Relaxed structures: 4H SiC(11-20) on Pmc21 AlGaN2(100) [wurtzite (11-20)]

1 cell of SiC(11-20) on 2 of AlGaN2(100), with [1-100] along [010]; the film is strained by +2.1% and +1.1% in the plane and −0.5% along its normal. The learned potential PET-MAD placed the film on the substrate, for up to three pairs of terminations. DFT then relaxed up to 6 Å on each side of the interface, with the rest of the substrate held and the rest of the film rigid, and the same atoms of each slab alone.

The interface (24 Al, 48 C, 24 Ga, 48 N and 48 Si atoms), relaxed in r2SCAN+rVV10:
192
Lattice="0 5.4351 0 -10.1755 0 0 0 0 50.4" pbc="T T F"
N -9.56 0.947 7.38
N -4.472 0.947 7.38
N -7.017 4.485 7.38
N -1.93 4.485 7.38
Ga -7.752 0.736 7.559
Ga -2.664 0.736 7.559
Ga -5.208 4.695 7.559
Ga -0.12 4.695 7.559
Al -10.172 1.836 8.887
N -6.972 1.845 8.912
Al -5.084 1.836 8.887
N -1.884 1.845 8.912
N -9.519 3.588 8.913
Al -7.631 3.597 8.886
N -4.431 3.588 8.913
Al -2.543 3.597 8.886
Ga -7.635 0.906 10.513
Ga -2.547 0.906 10.513
N -9.597 0.953 10.489
N -4.509 0.953 10.489
N -7.054 4.481 10.489
Ga -5.092 4.528 10.513
N -1.966 4.481 10.489
Ga -0.004 4.528 10.513
N -6.981 1.85 12.062
Al -5.09 1.818 12.064
N -1.894 1.85 12.062
Al -0.002 1.818 12.064
N -9.526 3.585 12.063
Al -7.634 3.617 12.064
N -4.438 3.585 12.063
Al -2.546 3.617 12.064
N -9.595 0.944 13.632
Ga -7.634 0.915 13.632
N -4.507 0.944 13.632
Ga -2.546 0.915 13.632
N -7.051 4.491 13.632
Ga -5.09 4.52 13.632
N -1.963 4.491 13.632
Ga -0.002 4.52 13.632
Al -5.088 1.816 15.202
Al 0 1.816 15.202
N -6.976 1.854 15.202
N -1.889 1.854 15.202
N -9.52 3.581 15.202
Al -7.632 3.619 15.202
N -4.433 3.581 15.202
Al -2.544 3.619 15.202
N -9.595 0.944 16.773
Ga -7.634 0.915 16.773
N -4.507 0.944 16.773
Ga -2.546 0.915 16.773
N -7.051 4.491 16.773
Ga -5.09 4.52 16.773
N -1.963 4.491 16.773
Ga -0.002 4.52 16.773
Al -5.088 1.816 18.344
Al 0 1.816 18.344
N -6.976 1.854 18.344
N -1.889 1.854 18.344
N -9.52 3.581 18.344
Al -7.632 3.619 18.344
N -4.433 3.581 18.344
Al -2.544 3.619 18.344
Ga -7.63 0.928 19.923
N -4.505 0.929 19.91
Ga -2.547 0.899 19.917
N -9.59 0.964 19.917
N -7.043 4.51 19.891
Ga -5.087 4.509 19.921
N -1.961 4.478 19.916
Ga -0.003 4.543 19.899
Al -5.09 1.787 21.489
N -1.889 1.8 21.511
Al -10.171 1.872 21.475
N -6.98 1.882 21.492
N -4.429 3.548 21.484
N -9.524 3.643 21.475
Al -2.546 3.568 21.474
Al -7.629 3.651 21.453
N -4.5 0.883 23.037
N -9.579 1.051 23.048
N -6.996 4.572 22.96
Ga -0.042 4.645 23.005
Ga -2.552 0.814 23.077
Ga -7.627 0.974 23.09
N -1.978 4.388 23.055
Ga -5.047 4.458 23.08
Al -7.6 3.804 24.499
N -9.499 3.851 24.54
Al -10.119 1.928 24.618
Al -2.502 3.431 24.644
Al -5.066 1.648 24.67
N -1.859 1.598 24.729
N -6.974 1.914 24.652
N -4.408 3.447 24.675
C -4.32 0.538 26.187
Si -2.402 0.591 26.206
Si -4.984 4.199 26.218
C -1.734 4.247 26.239
Si -10.049 3.958 26.27
C -6.853 4.042 26.29
C -9.384 2.182 26.406
Si -7.515 2.234 26.36
Si -4.916 1.401 27.749
C -4.303 3.222 27.716
Si -2.393 3.265 27.745
C -9.39 4.962 27.744
Si -10.045 1.309 27.831
C -6.819 1.32 27.791
C -1.771 1.446 27.756
Si -7.485 4.972 27.76
C -4.306 0.472 29.289
Si -2.402 0.491 29.29
C -9.398 2.262 29.335
Si -7.484 2.271 29.315
Si -10.027 4.063 29.298
C -6.848 4.074 29.304
Si -4.941 4.101 29.282
C -1.756 4.122 29.3
Si -10.028 1.369 30.849
C -6.839 1.363 30.835
Si -4.935 1.37 30.827
C -1.758 1.384 30.828
C -4.306 3.176 30.815
Si -2.394 3.187 30.825
C -9.393 5.003 30.822
Si -7.479 4.997 30.829
C -4.306 0.446 32.36
Si -2.393 0.455 32.36
C -9.395 2.296 32.361
Si -7.482 2.289 32.36
Si -10.024 4.098 32.361
C -6.843 4.09 32.361
Si -4.936 4.083 32.36
C -1.755 4.089 32.36
Si -10.024 1.38 33.89
C -6.843 1.372 33.89
Si -4.936 1.365 33.889
C -1.755 1.372 33.89
C -4.306 3.164 33.89
Si -2.393 3.172 33.89
C -9.395 5.014 33.89
Si -7.482 5.007 33.89
C -4.306 0.446 35.419
Si -2.393 0.455 35.419
C -9.395 2.296 35.42
Si -7.482 2.289 35.419
Si -10.024 4.098 35.42
C -6.843 4.09 35.42
Si -4.936 4.083 35.419
C -1.755 4.089 35.42
Si -10.024 1.38 36.949
C -6.843 1.372 36.949
Si -4.936 1.365 36.948
C -1.755 1.372 36.949
C -4.306 3.164 36.949
Si -2.393 3.172 36.949
C -9.395 5.014 36.949
Si -7.482 5.007 36.949
C -4.302 0.445 38.477
Si -2.391 0.454 38.48
C -9.391 2.298 38.479
Si -7.48 2.289 38.479
Si -10.022 4.096 38.474
C -6.837 4.086 38.473
Si -4.933 4.082 38.474
C -1.751 4.091 38.476
Si -10.021 1.371 39.99
C -6.845 1.379 40.015
Si -4.936 1.37 39.989
C -1.754 1.365 40.014
C -4.308 3.172 39.999
Si -2.396 3.168 39.984
C -9.392 5.003 39.998
Si -7.48 5.009 39.983
C -4.279 0.427 41.555
Si -2.386 0.446 41.593
C -9.367 2.317 41.554
Si -7.473 2.298 41.594
Si -10.012 4.086 41.567
C -6.818 4.074 41.555
Si -4.925 4.092 41.568
C -1.73 4.106 41.555
Si -10.139 1.197 42.812
Si -5.054 1.547 42.813
Si -2.493 2.951 42.784
Si -7.582 5.226 42.787
C -6.791 1.353 43.046
C -1.702 1.389 43.045
C -4.23 3.109 42.962
C -9.32 5.067 42.962

The strained slab of 4H SiC(11-20) alone (48 C and 48 Si atoms), relaxed in r2SCAN+rVV10:
96
Lattice="0 5.4351 0 -10.1755 0 0 0 0 30.24" pbc="T T F"
C -6.794 4.075 6.706
C -1.706 4.098 6.706
C -4.227 0.381 6.809
C -9.315 2.357 6.809
Si -10.136 3.93 6.923
Si -5.049 4.243 6.922
Si -2.486 0.24 6.972
Si -7.573 2.498 6.972
Si -10.013 1.373 8.202
C -6.82 1.353 8.219
Si -4.925 1.364 8.203
C -1.732 1.385 8.218
C -4.286 3.139 8.205
Si -2.386 3.166 8.161
C -9.374 5.033 8.206
Si -7.474 5.008 8.161
Si -2.402 0.448 9.776
C -4.314 0.456 9.777
C -9.402 2.282 9.777
Si -7.489 2.29 9.777
Si -10.035 4.084 9.772
C -6.855 4.097 9.755
Si -4.947 4.089 9.771
C -1.767 4.076 9.756
Si -10.03 1.378 11.297
C -6.847 1.367 11.297
Si -4.942 1.36 11.298
C -1.759 1.37 11.297
C -4.311 3.161 11.292
Si -2.397 3.172 11.288
C -9.399 5.012 11.292
Si -7.485 5 11.288
C -4.313 0.443 12.826
Si -2.4 0.451 12.826
C -9.401 2.293 12.827
Si -7.488 2.286 12.826
Si -10.031 4.095 12.826
C -6.849 4.087 12.826
Si -4.943 4.079 12.826
C -1.761 4.086 12.826
Si -10.031 1.377 14.356
C -6.849 1.369 14.356
Si -4.943 1.362 14.355
C -1.761 1.369 14.356
C -4.313 3.161 14.356
Si -2.4 3.169 14.356
C -9.401 5.011 14.356
Si -7.488 5.004 14.356
C -4.313 0.443 15.885
Si -2.4 0.451 15.885
C -9.401 2.293 15.886
Si -7.488 2.286 15.885
Si -10.031 4.095 15.885
C -6.849 4.087 15.885
Si -4.943 4.079 15.885
C -1.761 4.086 15.885
Si -10.031 1.377 17.415
C -6.849 1.369 17.415
Si -4.943 1.362 17.414
C -1.761 1.369 17.415
C -4.313 3.161 17.415
Si -2.4 3.169 17.415
C -9.401 5.011 17.415
Si -7.488 5.004 17.415
C -4.309 0.442 18.943
Si -2.397 0.451 18.945
C -9.398 2.295 18.945
Si -7.487 2.286 18.945
Si -10.029 4.092 18.939
C -6.844 4.083 18.939
Si -4.94 4.078 18.94
C -1.757 4.088 18.942
Si -7.487 5.006 20.449
Si -10.027 1.368 20.456
C -6.852 1.376 20.481
Si -4.942 1.367 20.455
C -1.761 1.362 20.48
C -4.315 3.169 20.465
Si -2.403 3.165 20.45
C -9.399 5 20.464
C -4.286 0.424 22.021
C -9.373 2.314 22.02
Si -10.019 4.083 22.033
C -6.825 4.071 22.021
Si -4.931 4.088 22.034
C -1.737 4.102 22.021
Si -2.392 0.443 22.059
Si -7.48 2.295 22.059
Si -2.499 2.948 23.25
Si -10.146 1.193 23.278
Si -5.061 1.543 23.279
Si -7.588 5.222 23.253
C -4.237 3.106 23.427
C -9.327 5.064 23.428
C -6.798 1.35 23.512
C -1.709 1.386 23.511

The interface (24 Al, 48 C, 24 Ga, 48 N and 48 Si atoms), relaxed in r2SCAN+rVV10:
192
Lattice="0 5.4351 0 -10.1755 0 0 0 0 50.4" pbc="T T F"
N -6.941 1.844 7.362
N -1.853 1.844 7.362
N -9.486 3.591 7.363
N -4.398 3.591 7.363
Al -5.182 1.993 7.574
Al -0.094 1.993 7.574
Al -7.726 3.441 7.577
Al -2.639 3.441 7.577
N -9.578 0.937 8.93
Ga -7.622 0.9 8.879
N -4.49 0.937 8.93
Ga -2.534 0.9 8.879
Ga -10.166 4.534 8.88
N -7.035 4.497 8.932
Ga -5.078 4.534 8.88
N -1.947 4.497 8.932
Al -10.173 1.819 10.521
N -6.981 1.841 10.496
Al -5.085 1.819 10.521
N -1.893 1.841 10.496
N -9.526 3.593 10.496
Al -7.63 3.615 10.522
N -4.438 3.593 10.496
Al -2.542 3.615 10.522
N -9.587 0.94 12.074
Ga -7.629 0.913 12.071
N -4.5 0.94 12.074
Ga -2.541 0.913 12.071
Ga -10.172 4.521 12.07
N -7.043 4.494 12.075
Ga -5.084 4.521 12.07
N -1.956 4.494 12.075
Al -5.088 1.816 13.639
Al 0 1.816 13.639
N -6.976 1.854 13.639
N -1.889 1.854 13.639
N -9.52 3.581 13.639
Al -7.632 3.619 13.639
N -4.433 3.581 13.639
Al -2.544 3.619 13.639
N -9.595 0.944 15.21
Ga -7.634 0.915 15.21
N -4.507 0.944 15.21
Ga -2.546 0.915 15.21
N -7.051 4.491 15.21
Ga -5.09 4.52 15.21
N -1.963 4.491 15.21
Ga -0.002 4.52 15.21
Al -5.088 1.816 16.781
Al 0 1.816 16.781
N -6.976 1.854 16.781
N -1.889 1.854 16.781
N -9.52 3.581 16.781
Al -7.632 3.619 16.781
N -4.433 3.581 16.781
Al -2.544 3.619 16.781
N -9.595 0.944 18.352
Ga -7.634 0.915 18.352
N -4.507 0.944 18.352
Ga -2.546 0.915 18.352
N -7.051 4.491 18.352
Ga -5.09 4.52 18.352
N -1.963 4.491 18.352
Ga -0.002 4.52 18.352
N -6.981 1.832 19.926
Al -5.09 1.837 19.909
Al -0.003 1.805 19.923
N -1.892 1.867 19.908
N -9.526 3.571 19.922
Al -7.636 3.6 19.922
N -4.438 3.607 19.93
Al -2.544 3.635 19.928
N -9.597 0.899 21.485
Ga -7.648 0.857 21.475
Ga -2.55 0.947 21.469
N -4.507 0.997 21.486
N -7.052 4.439 21.518
N -1.966 4.53 21.497
Ga -0.007 4.484 21.503
Ga -5.1 4.58 21.479
Al -5.132 1.919 23.015
N -1.85 1.939 22.982
N -4.438 3.681 23.05
Al -10.148 1.75 23.068
N -7.008 1.734 23.062
N -9.521 3.518 23.053
Al -7.644 3.503 23.072
Al -2.545 3.695 23.083
Ga -2.544 1.181 24.542
N -9.574 0.774 24.639
N -4.483 1.223 24.563
Ga -7.598 0.72 24.657
N -7.016 4.225 24.71
Ga -10.168 4.316 24.703
Ga -5.04 4.543 24.653
N -1.969 4.537 24.659
Si -10.089 1.456 26.221
C -9.426 3.227 26.237
Si -7.518 3.289 26.217
Si -4.988 1.241 26.273
C -1.77 1.278 26.339
C -6.847 1.513 26.284
Si -2.44 4.922 26.343
C -4.314 4.914 26.431
C -9.412 0.481 27.729
Si -7.507 0.523 27.768
C -4.328 2.238 27.756
Si -2.423 2.237 27.781
Si -4.982 4.018 27.844
C -1.76 4.017 27.801
Si -10.035 4.099 27.775
C -6.882 4.144 27.769
Si -4.962 1.335 29.309
C -1.782 1.339 29.321
Si -10.052 1.366 29.293
C -6.867 1.387 29.318
C -9.418 3.171 29.309
Si -7.513 3.19 29.303
C -4.333 4.969 29.347
Si -2.42 4.971 29.323
C -9.417 0.441 30.83
Si -7.505 0.453 30.839
C -4.328 2.271 30.837
Si -2.414 2.264 30.843
Si -10.046 4.071 30.842
C -6.868 4.085 30.843
C -1.775 4.065 30.848
Si -4.963 4.072 30.859
Si -10.047 1.349 32.374
C -6.865 1.355 32.375
Si -4.959 1.364 32.375
C -1.778 1.356 32.375
C -9.416 3.147 32.374
Si -7.503 3.156 32.374
C -4.329 4.997 32.375
Si -2.417 4.991 32.374
C -9.416 0.43 33.904
Si -7.503 0.438 33.904
C -4.329 2.28 33.904
Si -2.417 2.273 33.904
Si -10.047 4.066 33.903
C -6.865 4.073 33.904
Si -4.959 4.081 33.904
C -1.778 4.073 33.904
Si -10.047 1.349 35.433
C -6.865 1.355 35.434
Si -4.959 1.364 35.434
C -1.778 1.356 35.434
C -9.416 3.147 35.433
Si -7.503 3.156 35.433
C -4.329 4.997 35.434
Si -2.417 4.991 35.433
C -9.416 0.43 36.963
Si -7.503 0.438 36.963
C -4.329 2.28 36.963
Si -2.417 2.273 36.963
Si -10.047 4.066 36.963
C -6.865 4.073 36.963
Si -4.959 4.081 36.963
C -1.778 4.073 36.963
Si -10.044 1.348 38.488
C -6.861 1.357 38.49
Si -4.957 1.362 38.488
C -1.772 1.352 38.487
C -9.412 3.146 38.491
Si -7.501 3.155 38.493
C -4.326 4.999 38.493
Si -2.415 4.99 38.493
C -9.418 0.438 40.013
Si -7.507 0.434 39.998
C -4.327 2.269 40.012
Si -2.415 2.275 39.997
Si -10.046 4.071 40.003
C -6.865 4.067 40.028
Si -4.956 4.072 40.004
C -1.78 4.08 40.029
C -1.753 1.34 41.569
Si -10.035 1.358 41.582
C -6.84 1.371 41.569
Si -4.947 1.352 41.581
C -9.389 3.128 41.569
Si -7.496 3.147 41.607
C -4.302 5.019 41.568
Si -2.408 4.999 41.608
Si -7.603 0.217 42.798
Si -2.516 2.491 42.801
Si -5.074 3.898 42.826
Si -10.164 4.248 42.827
C -9.34 0.375 42.976
C -4.255 2.333 42.977
C -6.813 4.09 43.059
C -1.726 4.054 43.06
